Relaxed structures: F-43m CuI(100) on P-4m2 AlInP2(100) [zincblende (110)]

4 cells of CuI(100) on 3 of AlInP2(100), with [010] along [001]; the film is strained by +0.2% and −5.0% in the plane and +3.6% along its normal. The learned potential PET-MAD placed the film on the substrate, for up to three pairs of terminations. DFT then relaxed up to 6 Å on each side of the interface, with the rest of the substrate held and the rest of the film rigid, and the same atoms of each slab alone.

The interface (15 Al, 28 Cu, 28 I, 15 In and 30 P atoms), relaxed in r2SCAN+rVV10:
116
Lattice="0 5.688 0 -11.9988 0 0 0 0 56" pbc="T T F"
P -10.004 3.938 7.496
P -6.004 3.938 7.496
P -2.005 3.938 7.496
In -8.005 5.266 8.078
In -4.005 5.266 8.078
In -0.006 5.266 8.078
P -8 1.528 9.634
P -4 1.528 9.634
P 0 1.528 9.634
Al -9.998 2.82 9.585
Al -5.999 2.82 9.585
Al -1.999 2.82 9.585
P -9.998 4.105 11.627
P -5.998 4.105 11.627
P -1.999 4.105 11.627
In -11.997 5.67 11.674
In -7.997 5.67 11.674
In -3.997 5.67 11.674
P -7.999 1.55 13.642
P -4 1.55 13.642
P 0 1.55 13.642
Al -9.999 2.844 13.642
Al -5.999 2.844 13.642
Al -2 2.844 13.642
In -7.999 0 15.642
In -4 0 15.642
In 0 0 15.642
P -9.999 4.138 15.642
P -5.999 4.138 15.642
P -2 4.138 15.642
P -7.999 1.55 17.642
P -4 1.55 17.642
P 0 1.55 17.642
Al -9.999 2.844 17.642
Al -5.999 2.844 17.642
Al -2 2.844 17.642
In -7.999 0 19.642
In -4 0 19.642
In 0 0 19.642
P -9.999 4.138 19.642
P -5.999 4.138 19.642
P -2 4.138 19.642
Al -9.98 2.828 21.602
Al -6.019 2.833 21.614
Al -2 2.816 21.599
P -11.985 1.538 21.663
P -8.003 1.503 21.721
P -4.011 1.538 21.676
P -1.968 4.218 23.512
P -9.995 4.112 23.578
P -6.016 4.176 23.556
In -11.96 0.023 23.717
In -3.988 0 23.725
In -8.019 0.012 23.84
Al -2.029 2.671 25.213
Al -10.09 2.673 25.449
Al -5.938 2.792 25.448
P -0.126 1.486 25.804
P -3.948 1.563 25.753
P -7.981 1.616 25.935
I -10.283 4.489 27.254
I -5.384 4.491 27.267
Cu -7.664 0.131 27.589
Cu -3.164 2.409 27.724
Cu -0.471 0.438 27.75
Cu -8.823 2.289 28.055
I -1.806 4.281 29.179
I -4.666 1.436 29.684
I -10.848 1.493 29.672
I -7.83 4.232 29.833
Cu -0.399 3.057 31.088
Cu -3.154 5.606 31.094
Cu -9.334 0.102 31.19
Cu -6.163 2.828 31.178
I -7.759 1.466 32.692
I -1.76 1.466 32.692
I -10.759 4.31 32.692
I -4.76 4.31 32.692
Cu -6.259 0.044 34.242
Cu -0.26 0.044 34.242
Cu -9.259 2.888 34.242
Cu -3.26 2.888 34.242
I -10.759 1.466 35.793
I -4.76 1.466 35.793
I -7.759 4.31 35.793
I -1.76 4.31 35.793
Cu -9.259 0.044 37.343
Cu -3.26 0.044 37.343
Cu -6.259 2.888 37.343
Cu -0.26 2.888 37.343
I -7.759 1.466 38.894
I -1.76 1.466 38.894
I -10.759 4.31 38.894
I -4.76 4.31 38.894
Cu -6.259 0.044 40.444
Cu -0.26 0.044 40.444
Cu -9.259 2.888 40.444
Cu -3.26 2.888 40.444
I -10.759 1.466 41.995
I -4.76 1.466 41.995
I -7.759 4.31 41.995
I -1.76 4.31 41.995
Cu -9.287 0.035 43.548
Cu -3.288 0.035 43.548
Cu -6.237 2.891 43.547
Cu -0.237 2.891 43.547
I -7.764 1.467 45.073
I -1.764 1.467 45.073
I -10.764 4.309 45.136
I -4.764 4.309 45.136
Cu -8.714 3.432 46.41
Cu -2.715 3.432 46.41
Cu -6.815 5.187 46.409
Cu -0.816 5.187 46.409
I -7.767 4.309 48.519
I -1.767 4.309 48.519

The strained slab of F-43m CuI(100) alone (28 Cu and 28 I atoms), relaxed in r2SCAN+rVV10:
56
Lattice="0 5.688 0 -11.9988 0 0 0 0 35.84" pbc="T T F"
I -10.753 4.322 6.746
I -4.747 4.326 6.748
Cu -11.7 5.208 8.848
Cu -9.799 3.454 8.855
Cu -3.793 3.451 8.854
Cu -5.697 5.208 8.854
I -7.746 4.328 10.127
I -1.745 4.326 10.125
I -10.749 1.483 10.187
I -4.745 1.486 10.19
Cu -3.225 0.049 11.714
Cu -9.226 0.051 11.715
Cu -6.275 2.907 11.716
Cu -0.275 2.905 11.716
I -7.75 1.479 13.267
I -1.751 1.479 13.267
I -10.75 4.323 13.267
I -4.751 4.323 13.267
Cu -6.25 0.057 14.817
Cu -0.251 0.057 14.817
Cu -9.25 2.901 14.817
Cu -3.251 2.901 14.817
I -10.75 1.479 16.368
I -4.751 1.479 16.368
I -7.75 4.323 16.368
I -1.751 4.323 16.368
Cu -9.25 0.057 17.919
Cu -3.251 0.057 17.919
Cu -6.25 2.901 17.919
Cu -0.251 2.901 17.919
I -7.75 1.479 19.469
I -1.751 1.479 19.469
I -10.75 4.323 19.469
I -4.751 4.323 19.469
Cu -6.25 0.057 21.02
Cu -0.251 0.057 21.02
Cu -9.25 2.901 21.02
Cu -3.251 2.901 21.02
I -10.75 1.479 22.57
I -4.751 1.479 22.57
I -7.75 4.323 22.57
I -1.751 4.323 22.57
Cu -9.278 0.048 24.124
Cu -3.279 0.048 24.124
Cu -6.228 2.904 24.122
Cu -0.228 2.904 24.122
I -7.755 1.48 25.648
I -1.755 1.48 25.648
I -10.755 4.322 25.711
I -4.756 4.322 25.711
Cu -8.705 3.445 26.985
Cu -2.706 3.445 26.985
Cu -6.806 5.2 26.984
Cu -0.807 5.2 26.984
I -7.758 4.322 29.094
I -1.758 4.322 29.094

The interface (15 Al, 28 Cu, 28 I, 15 In and 30 P atoms), relaxed in r2SCAN+rVV10:
116
Lattice="0 5.688 0 -11.9988 0 0 0 0 53.76" pbc="T T F"
P -8.002 1.447 6.807
P -4.002 1.447 6.807
P -0.003 1.447 6.807
Al -10.001 2.474 7.481
Al -6.002 2.474 7.481
Al -2.002 2.474 7.481
In -11.997 0.021 8.932
In -7.998 0.021 8.932
In -3.998 0.021 8.932
P -9.999 4.163 9.099
P -5.999 4.163 9.099
P -2 4.163 9.099
P -7.998 1.526 11.019
P -3.999 1.526 11.019
P 0.001 1.526 11.019
Al -9.998 2.829 11.076
Al -5.998 2.829 11.076
Al -1.999 2.829 11.076
In -7.999 0 13.048
In -4 0 13.048
In 0 0 13.048
P -9.999 4.138 13.048
P -5.999 4.138 13.048
P -2 4.138 13.048
P -7.999 1.55 15.048
P -4 1.55 15.048
P 0 1.55 15.048
Al -9.999 2.844 15.048
Al -5.999 2.844 15.048
Al -2 2.844 15.048
In -7.999 0 17.048
In -4 0 17.048
In 0 0 17.048
P -9.999 4.138 17.048
P -5.999 4.138 17.048
P -2 4.138 17.048
P -7.999 1.55 19.047
P -4 1.55 19.047
P 0 1.55 19.047
Al -9.999 2.844 19.047
Al -5.999 2.844 19.047
Al -2 2.844 19.047
In -0.015 0.009 21.05
P -5.984 4.139 21.026
P -10.004 4.157 21.008
In -7.993 5.683 21.048
In -3.989 0.015 21.083
P -2.008 4.12 21.072
P -8.006 1.566 23.045
Al -6.009 2.844 23.019
Al -9.964 2.918 23.033
P -11.976 1.608 23.051
Al -2.016 2.841 23.108
P -4.01 1.524 23.16
In -11.913 5.399 24.669
In -8.093 5.521 24.862
P -6.09 4.035 25.032
In -4.015 5.429 24.996
P -9.978 3.949 25.125
P -1.945 4.056 25.141
Cu -6.578 2.901 26.846
Cu -1.266 3.18 27.035
I -8.18 1.246 27.874
I -2.34 1.166 28.101
I -11.285 4.173 28.326
I -5.067 4.22 28.444
Cu -9.698 2.635 29.64
Cu -6.823 5.609 29.701
Cu -3.647 2.583 29.813
Cu -0.821 5.591 29.798
I -8.257 4.104 31.233
I -11.219 1.292 31.276
I -5.275 1.267 31.312
I -2.241 4.11 31.339
Cu -6.745 2.697 32.832
Cu -0.746 2.697 32.832
Cu -9.745 5.541 32.832
Cu -3.745 5.541 32.832
I -8.245 1.275 34.383
I -2.245 1.275 34.383
I -11.245 4.119 34.383
I -5.245 4.119 34.383
Cu -9.745 2.697 35.933
Cu -3.745 2.697 35.933
Cu -6.745 5.541 35.933
Cu -0.746 5.541 35.933
I -11.245 1.275 37.484
I -5.245 1.275 37.484
I -8.245 4.119 37.484
I -2.245 4.119 37.484
Cu -6.745 2.697 39.034
Cu -0.746 2.697 39.034
Cu -9.745 5.541 39.034
Cu -3.745 5.541 39.034
I -8.245 1.275 40.585
I -2.245 1.275 40.585
I -11.245 4.119 40.585
I -5.245 4.119 40.585
Cu -9.745 2.697 42.135
Cu -3.745 2.697 42.135
Cu -6.745 5.541 42.135
Cu -0.746 5.541 42.135
I -11.231 1.274 43.664
I -5.232 1.274 43.664
I -8.231 4.117 43.704
I -2.231 4.117 43.704
Cu -6.686 2.732 45.369
Cu -0.687 2.732 45.369
Cu -9.716 5.514 45.371
Cu -3.716 5.514 45.371
Cu -10.29 2.215 46.008
Cu -4.29 2.215 46.008
I -8.15 1.239 46.883
I -2.151 1.239 46.883
I -11.341 4.281 46.944
I -5.342 4.281 46.944

The strained slab of F-43m CuI(100) alone (28 Cu and 28 I atoms), relaxed in r2SCAN+rVV10:
56
Lattice="0 5.688 0 -11.9988 0 0 0 0 32" pbc="T T F"
I -8.33 1.123 6.539
I -2.331 1.123 6.541
I -11.132 4.164 6.599
I -5.133 4.165 6.6
Cu -7.27 3.185 7.478
Cu -1.268 3.184 7.478
Cu -9.671 2.672 8.119
Cu -3.671 2.673 8.12
Cu -6.702 5.574 8.11
Cu -0.702 5.574 8.109
I -11.221 1.288 9.778
I -5.221 1.288 9.779
I -8.221 4.132 9.818
I -2.221 4.132 9.818
Cu -6.739 2.705 11.348
Cu -0.74 2.705 11.348
Cu -9.739 5.549 11.348
Cu -3.74 5.549 11.348
I -8.239 1.283 12.899
I -2.24 1.283 12.899
I -11.239 4.127 12.899
I -5.239 4.127 12.899
Cu -9.739 2.705 14.449
Cu -3.74 2.705 14.449
Cu -6.739 5.549 14.449
Cu -0.74 5.549 14.449
I -11.239 1.283 16
I -5.239 1.283 16
I -8.239 4.127 16
I -2.24 4.127 16
Cu -6.739 2.705 17.55
Cu -0.74 2.705 17.55
Cu -9.739 5.549 17.55
Cu -3.74 5.549 17.55
I -8.239 1.283 19.101
I -2.24 1.283 19.101
I -11.239 4.127 19.101
I -5.239 4.127 19.101
Cu -9.739 2.705 20.651
Cu -3.74 2.705 20.651
Cu -6.739 5.549 20.651
Cu -0.74 5.549 20.651
I -11.226 1.282 22.18
I -5.226 1.282 22.18
I -8.225 4.125 22.22
I -2.225 4.125 22.22
Cu -6.681 2.74 23.885
Cu -0.681 2.74 23.885
Cu -9.71 5.522 23.887
Cu -3.711 5.522 23.887
Cu -10.284 2.223 24.524
Cu -4.285 2.223 24.524
I -8.145 1.247 25.399
I -2.145 1.247 25.399
I -11.336 4.289 25.461
I -5.336 4.289 25.461

The interface (15 Al, 28 Cu, 28 I, 15 In and 30 P atoms), relaxed in r2SCAN+rVV10:
116
Lattice="0 5.688 0 -11.9988 0 0 0 0 53.76" pbc="T T F"
P -10.004 3.938 6.706
P -6.004 3.938 6.706
P -2.005 3.938 6.706
In -8.005 5.266 7.288
In -4.005 5.266 7.288
In -0.006 5.266 7.288
P -8 1.528 8.844
P -4 1.528 8.844
P 0 1.528 8.844
Al -9.998 2.82 8.795
Al -5.999 2.82 8.795
Al -1.999 2.82 8.795
P -9.998 4.105 10.837
P -5.998 4.105 10.837
P -1.999 4.105 10.837
In -11.997 5.67 10.884
In -7.997 5.67 10.884
In -3.997 5.67 10.884
P -7.999 1.55 12.852
P -4 1.55 12.852
P 0 1.55 12.852
Al -9.999 2.844 12.852
Al -5.999 2.844 12.852
Al -2 2.844 12.852
In -7.999 0 14.852
In -4 0 14.852
In 0 0 14.852
P -9.999 4.138 14.852
P -5.999 4.138 14.852
P -2 4.138 14.852
P -7.999 1.55 16.852
P -4 1.55 16.852
P 0 1.55 16.852
Al -9.999 2.844 16.852
Al -5.999 2.844 16.852
Al -2 2.844 16.852
In -7.999 0 18.852
In -4 0 18.852
In 0 0 18.852
P -9.999 4.138 18.852
P -5.999 4.138 18.852
P -2 4.138 18.852
Al -10.007 2.829 20.821
Al -5.992 2.828 20.842
Al -2.013 2.844 20.841
P -7.999 1.532 20.873
P -4.003 1.513 20.913
P -0.011 1.542 20.861
P -10.03 4.152 22.798
P -1.984 4.2 22.816
In -11.988 0.073 22.948
P -6.013 4.141 22.852
In -8.026 5.684 22.914
In -4.013 0.02 23.016
Al -10.083 2.496 24.439
Al -1.928 2.554 24.469
Al -6.042 2.546 24.566
P -8.07 1.44 25.022
P -0.01 1.404 25.121
P -3.968 1.585 25.07
Cu -8.636 0.728 27.018
Cu -3.245 1.08 27.082
I -10.353 4.949 28.1
I -1.36 2.273 28.296
I -4.433 4.897 28.288
I -7.21 2.32 28.409
Cu -11.804 0.734 29.694
Cu -8.9 3.672 29.819
Cu -5.803 0.728 29.851
Cu -2.852 3.638 29.882
I -10.364 2.178 31.333
I -4.339 2.186 31.405
I -7.36 5.045 31.39
I -1.309 5.072 31.357
Cu -8.843 0.776 32.907
Cu -2.844 0.776 32.907
Cu -11.843 3.62 32.907
Cu -5.843 3.62 32.907
I -7.343 2.198 34.457
I -1.344 2.198 34.457
I -10.343 5.042 34.457
I -4.343 5.042 34.457
Cu -11.843 0.776 36.008
Cu -5.843 0.776 36.008
Cu -8.843 3.62 36.008
Cu -2.844 3.62 36.008
I -10.343 2.198 37.558
I -4.343 2.198 37.558
I -7.343 5.042 37.558
I -1.344 5.042 37.558
Cu -8.843 0.776 39.109
Cu -2.844 0.776 39.109
Cu -11.843 3.62 39.109
Cu -5.843 3.62 39.109
I -7.343 2.198 40.66
I -1.344 2.198 40.66
I -10.343 5.042 40.66
I -4.343 5.042 40.66
Cu -11.843 0.776 42.21
Cu -5.843 0.776 42.21
Cu -8.843 3.62 42.21
Cu -2.844 3.62 42.21
I -7.33 5.041 43.739
I -1.331 5.041 43.739
I -10.328 2.197 43.779
I -4.329 2.197 43.779
Cu -8.784 0.811 45.444
Cu -2.785 0.811 45.444
Cu -11.814 3.594 45.446
Cu -5.814 3.594 45.446
Cu -6.388 0.294 46.083
Cu -0.389 0.294 46.083
I -7.44 2.36 47.019
I -1.44 2.36 47.019
I -10.248 5.006 46.957
I -4.249 5.006 46.957
